Relaxed point defects in YTe2Cu (P3m1)

Each is one defect in a periodic cell, named by the atoms that it adds and removes. Nearby atoms may have rearranged, and its site needn't be the most stable one. Unless it was free, the lattice is the bulk crystal's, which may come from another functional.

One Te vacancy (Cu12Te23Y12, charge +2), loosely relaxed in r2SCAN+rVV10:
47
Lattice="8.646 0 -6.8558 -4.323 7.4876 -6.8558 4.323 7.4876 6.8558" pbc="T T T"
Te 4.338 5.048 -8.588
Te 2.248 8.718 -8.582
Y 6.477 3.753 -6.885
Y 0.007 7.461 -6.946
Y 4.169 7.375 -6.732
Y 6.473 11.41 -6.746
Cu -2.156 8.732 -5.09
Te 4.321 2.501 -4.983
Te 8.656 2.509 -4.953
Te -2.192 6.225 -4.963
Te 6.494 6.253 -5.028
Te 0.015 9.97 -4.963
Te 4.329 9.959 -5.038
Te 8.622 9.983 -5.043
Te 6.468 13.778 -4.955
Te 2.115 6.192 -4.95
Cu 6.489 8.734 -4.395
Cu 6.484 1.294 -4.319
Cu -0.052 4.959 -4.315
Cu 4.334 5.005 -4.334
Cu 8.672 5.022 -4.32
Cu 2.185 8.688 -4.323
Cu 4.337 12.453 -4.345
Cu 8.595 12.468 -4.319
Te 4.356 5.002 -1.752
Te 6.472 8.735 -1.781
Te 10.778 8.777 -1.753
Te 4.317 12.449 -1.76
Te 2.164 1.251 -1.744
Te 8.694 4.96 -1.73
Te -0.039 5.071 -1.723
Te 2.104 8.707 -1.734
Te -0.058 12.414 -1.73
Y 2.183 3.77 -0.091
Y 4.362 7.494 -0.058
Y 8.607 7.519 -0.059
Y 6.479 11.189 -0.061
Y 6.49 3.75 -0.04
Y 2.161 11.226 -0.049
Y 0.167 7.403 0.123
Te 2.212 6.234 1.913
Te 6.492 6.242 1.873
Te 4.316 9.977 1.862
Cu 4.367 4.972 2.527
Cu 2.147 8.742 2.522
Cu 6.488 8.734 2.505
Y 4.293 7.495 6.751

One Te vacancy (Cu12Te23Y12, charge -2), loosely relaxed in r2SCAN+rVV10:
47
Lattice="8.646 0 -6.8558 -4.323 7.4876 -6.8558 4.323 7.4876 6.8558" pbc="T T T"
Cu 5.586 9.188 -11.498
Te 2.232 8.762 -8.709
Te 6.404 8.803 -8.704
Te 4.331 4.991 -8.577
Y 0.063 7.513 -6.956
Y 8.541 7.524 -6.956
Y 4.353 7.511 -6.876
Y 6.463 11.249 -6.87
Y 2.22 3.709 -6.844
Y 6.505 3.81 -6.828
Y -4.238 7.503 -6.828
Te 4.481 2.437 -4.978
Te 2.176 6.236 -4.993
Te -2.078 6.275 -5.001
Te 6.496 6.285 -4.972
Te -0.118 9.922 -4.988
Te 4.279 10.018 -4.956
Te 8.665 9.985 -4.986
Te 6.52 13.806 -4.998
Cu 8.605 4.231 -4.577
Cu 7.512 2.104 -4.444
Cu 0.013 4.921 -4.374
Cu 4.372 12.527 -4.365
Cu 8.696 12.514 -4.362
Cu 4.354 4.964 -4.311
Cu 2.083 8.753 -4.347
Cu 6.467 8.777 -4.341
Te 2.179 1.23 -1.776
Te 8.618 4.929 -1.803
Te -0.016 4.975 -1.756
Te 4.211 4.917 -1.676
Te 2.136 8.737 -1.719
Te 6.442 8.699 -1.71
Te 10.856 8.769 -1.671
Te 0.009 12.482 -1.725
Te 4.375 12.451 -1.729
Y 8.652 7.431 -0.074
Y 6.439 3.7 -0.037
Y 4.245 7.423 -0.012
Y 2.173 11.278 -0.009
Y 1.985 3.618 0.084
Te 2.015 6.155 1.873
Te 6.461 6.214 1.852
Te 4.345 9.903 1.867
Cu 4.261 4.976 2.481
Cu 6.589 8.735 2.47
Cu 2.167 8.638 2.577

One Te vacancy (Cu12Te23Y12, charge -1, atomic moments summing to 0.6 μB), loosely relaxed in r2SCAN+rVV10:
47
Lattice="8.646 0 -6.8558 -4.323 7.4876 -6.8558 4.323 7.4876 6.8558" pbc="T T T"
Cu 5.56 9.432 -11.334
Te 2.232 8.741 -8.698
Te 6.391 8.8 -8.723
Te 4.331 4.974 -8.593
Y 0.045 7.503 -6.963
Y 8.55 7.522 -6.995
Y 6.478 3.775 -6.86
Y 4.355 7.492 -6.87
Y 2.135 11.186 -6.879
Y 6.467 11.243 -6.872
Y -4.27 7.502 -6.821
Te 4.471 2.424 -4.98
Te 2.156 6.225 -5.001
Te 6.539 6.222 -4.994
Te -2.114 6.298 -4.999
Te -0.127 9.929 -4.989
Te 4.293 9.986 -4.961
Te 8.656 9.963 -5
Te 6.499 13.782 -5.001
Cu 8.715 4.228 -4.466
Cu -0.023 4.929 -4.359
Cu 4.346 4.959 -4.384
Cu 2.085 8.748 -4.357
Cu 6.47 8.717 -4.351
Cu 8.68 12.493 -4.382
Cu 7.418 2.196 -4.264
Cu 4.357 12.497 -4.347
Te 2.152 1.229 -1.763
Te 8.627 4.921 -1.799
Te -0.017 4.949 -1.744
Te 4.291 4.951 -1.738
Te 2.151 8.741 -1.734
Te 6.454 8.692 -1.722
Te 10.85 8.746 -1.686
Te 4.366 12.442 -1.727
Te 0.002 12.511 -1.723
Y 8.647 7.42 -0.075
Y 2.119 3.687 -0.021
Y 4.272 7.435 -0.024
Y 6.537 11.186 -0.002
Y 2.164 11.271 -0.015
Te 2.025 6.139 1.853
Te 6.464 6.214 1.857
Te 4.331 9.91 1.861
Cu 4.275 4.972 2.486
Cu 6.562 8.736 2.475
Cu 2.158 8.637 2.555

One Y vacancy (Cu12Te24Y11, charge -3), relaxed in r2SCAN+rVV10:
47
Lattice="8.646 0 -6.8558 -4.323 7.4876 -6.8558 4.323 7.4876 6.8558" pbc="T T T"
Te 4.318 4.998 -8.588
Te 2.173 8.728 -8.586
Te 6.475 8.724 -8.591
Y 6.55 11.307 -6.956
Y 6.524 3.652 -6.949
Y -0.11 7.502 -6.948
Y 4.325 7.481 -6.882
Te 8.646 2.443 -5.085
Te -2.201 6.26 -5.078
Te 6.523 13.747 -5.089
Te 4.329 2.507 -5.017
Te 2.139 6.24 -5.015
Te 6.493 6.212 -5.015
Te 0.01 9.971 -5.013
Te 4.338 9.999 -5.019
Te 8.623 9.983 -5.024
Cu 8.668 4.885 -4.372
Cu -0.087 5.032 -4.365
Cu 4.41 12.528 -4.371
Cu 6.478 1.247 -4.342
Cu 4.312 5.007 -4.33
Cu -2.141 8.737 -4.345
Cu 2.195 8.734 -4.336
Cu 6.482 8.702 -4.335
Cu 8.648 12.463 -4.345
Te 0.014 5.008 -1.754
Te 8.629 4.986 -1.758
Te 4.329 12.461 -1.757
Te 2.102 1.221 -1.733
Te 4.319 5.015 -1.723
Te 2.179 8.73 -1.726
Te 6.454 8.728 -1.729
Te 10.848 8.711 -1.747
Te -0.003 12.545 -1.73
Y 2.131 3.655 -0.066
Y 8.739 7.501 -0.073
Y 2.096 11.309 -0.073
Y 6.484 3.749 -0.039
Y 0.004 7.483 -0.038
Y 4.328 7.482 0.006
Y 6.482 11.232 -0.04
Te 2.158 6.226 1.846
Te 6.504 6.245 1.843
Te 4.309 9.995 1.838
Cu 2.146 8.73 2.539
Cu 4.346 4.983 2.559
Cu 6.489 8.757 2.552

One Cu vacancy (Cu11Te24Y12, charge -1), loosely relaxed in r2SCAN+rVV10:
47
Lattice="8.646 0 -6.8558 -4.323 7.4876 -6.8558 4.323 7.4876 6.8558" pbc="T T T"
Te 6.483 8.733 -8.673
Te 4.344 4.987 -8.597
Te 2.162 8.735 -8.614
Y 6.513 3.737 -6.866
Y -0.002 7.5 -6.905
Y 4.367 7.503 -6.926
Y 6.478 11.181 -6.927
Te 4.324 2.491 -5.001
Te 8.694 2.469 -5.027
Te 2.165 6.249 -5.008
Te 6.487 6.242 -4.989
Te -2.158 6.306 -5.019
Te -0.063 9.956 -5.024
Te 4.318 9.982 -4.991
Te 8.642 9.993 -4.985
Te 6.489 13.717 -5.011
Cu 6.52 1.259 -4.376
Cu 8.65 4.949 -4.36
Cu -0.027 5.015 -4.367
Cu 2.122 8.76 -4.368
Cu 4.324 12.487 -4.351
Cu 8.696 12.498 -4.359
Cu 4.329 4.99 -4.346
Cu 6.485 8.736 -4.325
Te 2.157 1.246 -1.761
Te -0.008 4.998 -1.753
Te -0.015 12.473 -1.755
Te 4.318 5.006 -1.744
Te 8.629 4.979 -1.742
Te 6.478 8.738 -1.73
Te 10.803 8.743 -1.749
Te 2.158 8.754 -1.747
Te 4.326 12.486 -1.749
Y 2.153 3.741 -0.055
Y -0.038 7.521 -0.072
Y 6.504 11.245 -0.051
Y 6.451 3.722 -0.014
Y 4.306 7.496 -0.049
Y 8.644 7.472 -0.046
Y 2.152 11.273 -0.014
Te 2.152 6.245 1.844
Te 6.471 6.24 1.85
Te 4.325 9.992 1.845
Cu 4.318 4.952 2.487
Cu 2.172 8.74 2.504
Cu 6.487 8.731 2.507
Y 4.331 7.481 6.801

One interstitial Te atom (Cu12Te25Y12, charge -2), loosely relaxed in r2SCAN+rVV10:
49
Lattice="8.646 0 -6.8558 -4.323 7.4876 -6.8558 4.323 7.4876 6.8558" pbc="T T T"
Te 5.949 8.415 -8.746
Te 4.264 4.93 -8.566
Te 2.097 8.714 -8.58
Y 6.573 11.173 -7.12
Y 6.448 3.778 -6.868
Y -0.031 7.46 -6.923
Y 8.642 0.136 -6.786
Y 4.223 7.411 -6.787
Te -0.002 9.987 -5.158
Te -2.154 6.164 -5.084
Te 4.393 10.007 -5.066
Te 8.621 2.579 -4.978
Te 2.121 6.199 -4.967
Te 6.503 6.269 -5.015
Te 6.514 13.698 -5.011
Te 4.326 2.501 -4.946
Te 8.641 9.977 -4.919
Cu -2.201 8.681 -4.473
Cu 2.225 8.737 -4.423
Cu 6.503 1.221 -4.32
Cu -0.004 4.986 -4.303
Cu 4.352 5.019 -4.314
Cu 8.652 5.026 -4.316
Cu 6.485 8.728 -4.302
Cu 4.376 12.465 -4.31
Cu 8.667 12.473 -4.33
Te -0.029 9.977 -1.897
Te -0.022 13.095 -1.861
Te 2.701 8.447 -1.846
Te 2.172 1.329 -1.732
Te -0.044 4.977 -1.738
Te 4.387 4.969 -1.715
Te 8.649 5.036 -1.745
Te 6.565 8.705 -1.692
Te 10.798 8.822 -1.711
Te 4.343 12.445 -1.736
Y -0.007 7.605 -0.26
Y 2.036 11.162 -0.265
Y 6.528 3.74 -0.058
Y 2.159 3.793 -0.063
Y 8.7 7.506 -0.003
Y 6.48 11.192 -0.012
Y 4.453 7.436 0.092
Te 2.115 6.284 1.793
Te 4.281 10.008 1.83
Te 6.569 6.224 1.898
Cu 4.312 5.051 2.423
Cu 2.175 8.741 2.526
Cu 6.45 8.752 2.523

One interstitial Y atom (Cu12Te24Y13, charge +3), loosely relaxed in r2SCAN+rVV10:
49
Lattice="8.646 0 -6.8558 -4.323 7.4876 -6.8558 4.323 7.4876 6.8558" pbc="T T T"
Y 4.32 7.487 -10.123
Te 4.277 4.944 -8.572
Te 6.547 8.713 -8.577
Te 2.14 8.797 -8.589
Y 6.492 3.752 -6.918
Y -0.002 7.472 -6.926
Y 6.478 11.239 -6.928
Y 4.328 7.48 -6.622
Te 4.27 2.543 -5.073
Te 8.679 2.481 -5.094
Te -2.188 6.209 -5.084
Te 8.623 9.917 -5.074
Te 0.064 10.001 -5.076
Te 6.483 13.757 -5.097
Te 2.111 6.229 -4.989
Te 6.516 6.205 -4.979
Te 4.335 10.03 -4.989
Cu 6.373 1.355 -4.403
Cu 4.316 5.028 -4.379
Cu 2.203 8.722 -4.373
Cu 6.455 8.708 -4.368
Cu -2.005 8.764 -4.396
Cu 8.621 12.326 -4.383
Cu -0.022 4.963 -4.337
Cu 8.685 4.972 -4.348
Cu 4.32 12.517 -4.331
Te 2.242 1.275 -1.817
Te -0.026 4.956 -1.764
Te 4.381 5.014 -1.799
Te 8.687 5.004 -1.772
Te 2.141 8.675 -1.795
Te 6.438 8.776 -1.79
Te 10.738 8.797 -1.818
Te -0.016 12.393 -1.819
Te 4.297 12.504 -1.764
Y 2.241 3.786 -0.144
Y 4.323 7.486 -0.079
Y 8.569 7.538 -0.139
Y 2.149 11.146 -0.141
Y 6.531 3.859 -0.04
Y 0.074 7.388 -0.032
Y 6.362 11.216 -0.034
Te 2.191 6.201 1.846
Te 6.502 6.289 1.845
Te 4.268 9.976 1.846
Cu 4.373 4.99 2.45
Cu 2.139 8.693 2.449
Cu 6.46 8.773 2.449
Y 4.323 7.482 6.51

One interstitial Y atom (Cu12Te24Y13, charge +2, atomic moments summing to 0.7 μB), loosely relaxed in r2SCAN+rVV10:
49
Lattice="8.646 0 -6.8558 -4.323 7.4876 -6.8558 4.323 7.4876 6.8558" pbc="T T T"
Y 4.326 7.486 -10.129
Te 4.274 4.893 -8.595
Te 6.586 8.747 -8.603
Te 2.101 8.812 -8.596
Y 6.484 3.748 -6.912
Y -0.001 7.482 -6.915
Y 6.487 11.23 -6.921
Y 4.326 7.476 -6.771
Te 4.264 2.543 -5.059
Te 8.672 2.498 -5.078
Te -2.18 6.213 -5.079
Te 8.628 9.906 -5.062
Te 0.071 10.012 -5.069
Te 6.47 13.747 -5.076
Te 2.127 6.232 -4.992
Te 6.504 6.221 -4.992
Te 4.329 10.009 -5.011
Cu 6.366 1.357 -4.399
Cu -0.015 4.966 -4.365
Cu 4.322 5.03 -4.376
Cu 8.672 4.985 -4.365
Cu 2.203 8.718 -4.377
Cu 6.451 8.715 -4.368
Cu -1.997 8.779 -4.403
Cu 8.623 12.313 -4.391
Cu 4.318 12.494 -4.356
Te 2.208 1.254 -1.795
Te -0.02 4.958 -1.778
Te 4.366 5.019 -1.788
Te 8.686 5.003 -1.78
Te 2.15 8.684 -1.792
Te 6.435 8.771 -1.784
Te 10.767 8.773 -1.797
Te -0.014 12.439 -1.795
Te 4.302 12.504 -1.776
Y 2.237 3.762 -0.136
Y 4.326 7.487 -0.077
Y 8.585 7.542 -0.127
Y 2.139 11.159 -0.128
Y 6.524 3.838 -0.049
Y 0.054 7.404 -0.04
Y 6.383 11.225 -0.032
Te 2.189 6.206 1.833
Te 6.499 6.276 1.84
Te 4.279 9.968 1.84
Cu 4.364 5 2.47
Cu 2.153 8.692 2.467
Cu 6.462 8.757 2.468
Y 4.324 7.49 6.636

Te in place of one Y atom (Cu12Te25Y11, charge +1), relaxed in r2SCAN+rVV10:
48
Lattice="8.646 0 -6.8558 -4.323 7.4876 -6.8558 4.323 7.4876 6.8558" pbc="T T T"
Te 4.377 4.983 -8.584
Te 2.129 8.693 -8.584
Te 6.473 8.787 -8.578
Y 4.331 7.483 -6.873
Y 6.525 3.801 -6.804
Y 0.033 7.424 -6.808
Y 6.424 11.236 -6.803
Te 8.649 2.421 -5.068
Te -2.223 6.283 -5.055
Te 6.555 13.764 -5.065
Te 4.327 2.493 -4.994
Te 2.174 6.223 -4.957
Te 6.504 6.258 -4.952
Te -0.009 9.985 -4.996
Te 4.301 9.991 -4.958
Te 8.655 9.986 -4.985
Cu 8.647 4.891 -4.354
Cu -0.078 5.045 -4.357
Cu 4.415 12.528 -4.358
Cu 6.472 1.26 -4.31
Cu 4.356 4.988 -4.331
Cu -2.133 8.746 -4.297
Cu 2.151 8.718 -4.337
Cu 6.48 8.759 -4.333
Cu 8.651 12.453 -4.307
Te 2.24 1.27 -1.811
Te 10.739 8.794 -1.819
Te -0.002 12.384 -1.805
Te -0.027 5.001 -1.749
Te 4.29 4.961 -1.73
Te 8.662 4.967 -1.747
Te 6.521 8.718 -1.736
Te 2.156 8.78 -1.733
Te 4.342 12.492 -1.746
Y 6.475 3.718 -0.061
Y -0.008 7.51 -0.055
Y 4.325 7.49 -0.06
Y 6.519 11.235 -0.063
Y 2.115 3.788 0.012
Y 8.636 7.423 0.022
Y 2.233 11.252 0.03
Te 2.146 6.249 1.869
Te 6.488 6.215 1.863
Te 4.355 9.997 1.869
Cu 4.308 5.001 2.473
Cu 2.19 8.75 2.452
Cu 6.503 8.709 2.461
Te 4.319 7.48 6.221

Te in place of one Y atom (Cu12Te25Y11, charge -1), loosely relaxed in r2SCAN+rVV10:
48
Lattice="8.646 0 -6.8558 -4.323 7.4876 -6.8558 4.323 7.4876 6.8558" pbc="T T T"
Te 4.333 5.011 -8.569
Te 2.189 8.724 -8.566
Te 6.456 8.744 -8.567
Y 2.191 3.744 -6.879
Y 4.331 7.477 -6.851
Y 8.632 7.507 -6.873
Y 2.153 11.213 -6.861
Y 6.542 3.791 -6.831
Y 0.025 7.426 -6.828
Y 6.413 11.24 -6.819
Te 8.651 2.429 -5.103
Te -2.213 6.273 -5.089
Te 6.537 13.753 -5.087
Te 4.376 2.526 -5.015
Te 0.005 9.924 -4.997
Te 8.592 10.003 -5.006
Te 2.176 6.215 -4.944
Te 6.505 6.25 -4.94
Te 4.298 9.983 -4.934
Cu 6.498 1.239 -4.315
Cu 8.651 4.861 -4.339
Cu 4.352 5 -4.276
Cu -0.099 5.059 -4.343
Cu -2.162 8.73 -4.312
Cu 2.169 8.704 -4.279
Cu 6.467 8.736 -4.281
Cu 4.432 12.529 -4.341
Cu 8.654 12.479 -4.319
Te 2.509 1.442 -1.825
Te 10.51 8.91 -1.822
Te -0.016 12.137 -1.795
Te 0.02 5.016 -1.727
Te 4.328 5.028 -1.675
Te 8.619 4.987 -1.72
Te 2.186 8.726 -1.674
Te 6.471 8.71 -1.677
Te 4.328 12.458 -1.724
Y 2.139 3.778 0.049
Y 4.328 7.492 0.044
Y 8.645 7.436 0.055
Y 2.204 11.252 0.06
Te 6.479 6.217 1.936
Te 2.145 6.255 1.929
Te 4.344 10 1.93
Cu 6.547 8.749 2.444
Cu 4.304 4.931 2.48
Cu 2.127 8.783 2.452
Te 4.347 7.504 5.363

Te in place of one Y atom (Cu12Te25Y11, charge -3), loosely relaxed in r2SCAN+rVV10:
48
Lattice="8.646 0 -6.8558 -4.323 7.4876 -6.8558 4.323 7.4876 6.8558" pbc="T T T"
Te 4.304 5.02 -8.534
Te 2.171 8.749 -8.545
Te 6.431 8.778 -8.513
Y 6.523 3.704 -6.87
Y -0.127 7.463 -6.946
Y 8.62 7.553 -6.853
Y 6.658 11.493 -6.944
Y 2.158 3.775 -6.82
Y 4.326 7.5 -6.836
Te 8.66 2.43 -5.066
Te 0.024 9.895 -5.113
Te 4.338 2.549 -4.964
Te 2.183 6.293 -4.979
Te 6.512 6.254 -4.956
Te 4.362 10.033 -5.02
Te 8.597 10.059 -4.97
Te 6.3 13.735 -4.806
Te -1.974 6.233 -4.75
Cu 6.481 1.277 -4.301
Cu 8.665 4.874 -4.342
Cu 4.336 5.046 -4.302
Cu -2.142 8.75 -4.278
Cu 6.485 8.738 -4.284
Cu 2.242 8.782 -4.278
Cu 8.645 12.591 -4.323
Cu 0.149 4.969 -4.204
Cu 4.205 12.479 -4.23
Te -0.031 11.769 -2.372
Te 2.238 1.356 -1.784
Te 4.348 5.054 -1.701
Te 8.684 5.065 -1.735
Te 2.19 8.723 -1.681
Te 6.471 8.786 -1.686
Te 10.766 8.829 -1.747
Te 4.274 12.427 -1.662
Te 0.025 5.038 -1.635
Te 0.121 13.683 -0.487
Y 2.139 3.693 -0.041
Y 6.546 3.781 -0.047
Y 4.328 7.538 0.007
Y 8.739 7.557 -0.02
Y 1.986 11.408 -0.045
Te 6.484 6.298 1.847
Te 2.109 6.287 1.865
Te 4.281 10.024 1.865
Cu 4.302 5.017 2.016
Cu 2.117 8.787 2.543
Cu 6.473 8.809 2.505

Te in place of one Y atom (Cu12Te25Y11, charge -2, atomic moments summing to 0.7 μB), relaxed in r2SCAN+rVV10:
48
Lattice="8.646 0 -6.8558 -4.323 7.4876 -6.8558 4.323 7.4876 6.8558" pbc="T T T"
Te 4.315 5.019 -8.539
Te 2.162 8.749 -8.544
Te 6.451 8.778 -8.535
Y 6.51 3.707 -6.861
Y -0.075 7.447 -6.891
Y 8.635 7.547 -6.87
Y 6.567 11.419 -6.902
Y 2.165 3.776 -6.83
Y 4.338 7.495 -6.846
Te 8.654 2.4 -5.072
Te 0.031 9.934 -5.089
Te 2.209 6.282 -4.967
Te 6.53 6.261 -4.959
Te 4.353 10.024 -5.015
Te 8.615 10.061 -4.985
Te 4.319 2.531 -4.944
Te -1.962 6.227 -4.767
Te 6.357 13.747 -4.844
Cu 6.482 1.271 -4.29
Cu 8.671 4.842 -4.349
Cu 4.37 5.035 -4.307
Cu -2.13 8.741 -4.286
Cu 2.227 8.774 -4.28
Cu 6.496 8.751 -4.296
Cu 4.255 12.479 -4.262
Cu 8.667 12.58 -4.327
Cu 0.162 4.973 -4.205
Te -0.074 11.792 -2.311
Te 10.735 8.853 -1.753
Te 2.182 1.273 -1.742
Te 4.319 5.012 -1.705
Te 8.675 5.068 -1.743
Te 2.168 8.767 -1.69
Te 6.47 8.789 -1.702
Te 4.289 12.452 -1.688
Te 0.018 5.029 -1.638
Te 0.096 13.807 -0.507
Y 6.536 3.782 -0.061
Y 1.989 11.436 -0.052
Y 2.118 3.7 -0.022
Y 4.321 7.539 -0.012
Y 8.724 7.573 -0.045
Te 6.505 6.294 1.844
Te 2.107 6.285 1.87
Te 4.281 10.031 1.85
Cu 4.312 5.04 2.057
Cu 2.132 8.783 2.547
Cu 6.446 8.801 2.544

Y in place of one Te atom (Cu12Te23Y13, charge +1), loosely relaxed in r2SCAN+rVV10:
48
Lattice="8.646 0 -6.8558 -4.323 7.4876 -6.8558 4.323 7.4876 6.8558" pbc="T T T"
Te 6.483 8.723 -8.742
Te 4.313 5.028 -8.606
Te 2.174 8.744 -8.575
Y 6.517 3.859 -6.915
Y -0.019 7.438 -6.871
Y 6.504 11.199 -6.922
Y 4.384 7.463 -6.835
Te 4.337 2.572 -5.05
Cu 8.583 4.842 -5.079
Te 6.538 13.696 -5.073
Te -2.094 6.152 -4.996
Te 2.197 6.239 -5.025
Te 6.484 6.35 -4.982
Cu -2.363 8.755 -5.007
Te 0.014 9.951 -4.998
Te 4.317 10.036 -5.029
Te 8.679 9.989 -5.023
Cu 0.077 4.948 -4.355
Cu 2.187 8.73 -4.394
Cu 6.484 8.835 -4.356
Cu 4.335 12.523 -4.391
Cu 4.374 5.061 -4.273
Cu 8.687 12.464 -4.337
Cu 5.973 0.952 -4.154
Y 8.605 2.528 -3.577
Te 2.228 1.248 -1.767
Te 0.031 5.013 -1.764
Te 8.651 5.013 -1.834
Te 2.188 8.731 -1.791
Te 6.496 8.732 -1.76
Te -0.002 12.456 -1.766
Te 4.331 12.502 -1.792
Te 4.251 4.938 -1.696
Te 10.889 8.797 -1.671
Y 0.038 7.522 -0.098
Y 4.315 7.469 -0.071
Y 8.661 7.53 -0.069
Y 2.183 11.224 -0.078
Y 6.452 11.242 -0.103
Y 0.119 14.952 -0.073
Y 6.441 3.821 0
Y 2.032 3.649 0.102
Te 6.488 6.267 1.843
Te 4.359 9.957 1.835
Te 2.148 6.281 1.865
Cu 4.32 4.984 2.477
Cu 6.537 8.748 2.497
Cu 2.194 8.751 2.57

Y in place of one Te atom (Cu12Te23Y13, charge +3), loosely relaxed in r2SCAN+rVV10:
48
Lattice="8.646 0 -6.8558 -4.323 7.4876 -6.8558 4.323 7.4876 6.8558" pbc="T T T"
Y 6.456 10.426 -9.803
Te 4.311 5.064 -8.554
Te 2.266 8.737 -8.548
Y 0.107 7.309 -6.991
Y 8.527 14.807 -6.955
Y 6.413 3.787 -6.904
Y 4.393 7.505 -6.798
Y 8.515 7.582 -6.846
Y 2.204 11.202 -6.835
Y 6.486 11.135 -6.465
Cu -2.167 8.753 -5.733
Te 8.609 2.438 -5.043
Te 2.197 6.195 -4.977
Te -2.171 6.27 -4.959
Te 0.005 9.895 -4.999
Te 4.34 2.474 -4.923
Te 6.512 6.21 -4.923
Te 4.275 9.908 -4.851
Te 6.466 13.693 -4.894
Te 8.706 9.947 -4.828
Cu -0.006 4.997 -4.357
Cu 6.454 1.188 -4.269
Cu 8.657 4.934 -4.264
Cu 4.355 4.972 -4.321
Cu 6.505 8.708 -4.273
Cu 4.301 12.42 -4.303
Cu 8.658 12.472 -4.288
Cu 2.157 8.626 -4.233
Te -0.135 5.115 -1.756
Te 2.149 1.17 -1.653
Te 8.758 4.893 -1.655
Te 4.432 4.994 -1.726
Te 2.099 8.69 -1.661
Te 6.514 8.673 -1.68
Te 10.78 8.73 -1.688
Te -0.067 12.26 -1.681
Te 4.308 12.329 -1.721
Y 2.117 3.886 -0.275
Y 4.351 7.483 -0.012
Y 6.517 11.175 -0.011
Y 8.654 7.482 0.052
Y 2.201 11.158 0.083
Te 2.131 6.192 1.847
Te 6.461 6.192 1.937
Te 4.348 9.959 1.951
Cu 4.292 4.928 2.546
Cu 6.513 8.692 2.515
Cu 2.225 8.663 2.589

Y in place of one Te atom (Cu12Te23Y13, charge +5), relaxed in r2SCAN+rVV10:
48
Lattice="8.646 0 -6.8558 -4.323 7.4876 -6.8558 4.323 7.4876 6.8558" pbc="T T T"
Y 4.586 7.598 -10.15
Te 4.352 5.109 -8.494
Te 2.404 8.832 -8.508
Y 0.186 7.463 -6.931
Y 2.121 3.733 -6.795
Y 6.513 3.788 -6.817
Y 6.503 11.386 -6.704
Y 4.208 7.409 -6.424
Cu -2.181 8.706 -5.654
Te -2.106 6.192 -5.052
Te 8.727 2.584 -4.982
Te -0.014 9.952 -4.968
Te 8.656 9.954 -5
Te 6.586 13.832 -4.952
Te 4.331 2.532 -4.938
Te 6.557 6.262 -4.92
Te 4.35 10.026 -4.904
Te 2.145 6.21 -4.803
Cu 6.477 1.417 -4.274
Cu 4.386 5.017 -4.283
Cu 2.168 8.742 -4.288
Cu 6.493 8.752 -4.328
Cu 8.68 12.36 -4.269
Cu 4.398 12.532 -4.265
Cu 0.02 4.953 -4.216
Cu 8.74 5.092 -4.208
Te -0.04 12.29 -1.758
Te 2.29 1.299 -1.664
Te -0.034 5.079 -1.667
Te 4.505 5.063 -1.725
Te 2.133 8.657 -1.713
Te 6.5 8.829 -1.734
Te 10.719 8.874 -1.746
Te 4.378 12.475 -1.708
Te 8.725 4.979 -1.647
Y 2.31 3.92 -0.134
Y 8.597 7.56 -0.05
Y 2.198 11.139 -0.094
Y 4.392 7.537 -0.014
Y 6.544 3.859 0.113
Y 0.222 7.395 0.167
Te 4.327 10.002 1.938
Te 2.267 6.253 1.973
Te 6.545 6.296 1.969
Cu 4.419 4.955 2.51
Cu 2.179 8.743 2.544
Cu 6.498 8.782 2.533
Y 4.25 7.438 6.466

Y in place of one Te atom (Cu12Te23Y13, charge -1), loosely relaxed in r2SCAN+rVV10:
48
Lattice="8.646 0 -6.8558 -4.323 7.4876 -6.8558 4.323 7.4876 6.8558" pbc="T T T"
Te 2.149 8.718 -8.69
Te 6.486 8.755 -8.715
Te 4.382 4.958 -8.554
Y 0.006 7.472 -6.919
Y 4.345 7.467 -6.901
Y 6.494 11.263 -6.903
Y 8.665 0.123 -6.727
Y 6.589 3.692 -6.731
Cu 6.557 1.287 -5.11
Cu 8.646 4.905 -5.082
Te 4.244 2.461 -4.984
Te -2.091 6.174 -4.97
Te 2.187 6.227 -5.013
Te 6.454 6.32 -4.981
Cu -2.248 8.784 -5.01
Te 0.088 9.965 -4.984
Te 4.321 9.984 -5.047
Te 8.642 10.013 -5.019
Te 6.423 13.664 -4.996
Cu 6.486 8.8 -4.357
Cu 4.271 12.445 -4.356
Cu 0.069 4.95 -4.29
Cu 4.347 4.97 -4.299
Cu 2.224 8.7 -4.345
Cu 8.647 12.504 -4.305
Y 8.602 2.508 -3.696
Te 8.642 5 -1.842
Te 2.17 8.741 -1.753
Te 6.469 8.741 -1.754
Te 4.329 12.476 -1.756
Te 2.148 1.249 -1.712
Te 4.257 4.949 -1.691
Te 0.01 4.976 -1.7
Te 10.817 8.749 -1.703
Te -0.001 12.553 -1.694
Y 6.456 3.742 -0.052
Y -0.002 7.52 -0.081
Y 8.604 7.473 -0.076
Y 4.311 7.468 -0.044
Y 6.507 11.223 -0.042
Y 2.161 11.26 -0.044
Y 2.061 3.667 0.143
Te 6.458 6.226 1.84
Te 4.318 9.981 1.84
Te 2.177 6.335 1.866
Cu 6.434 8.699 2.548
Cu 4.296 4.985 2.553
Cu 2.158 8.801 2.57
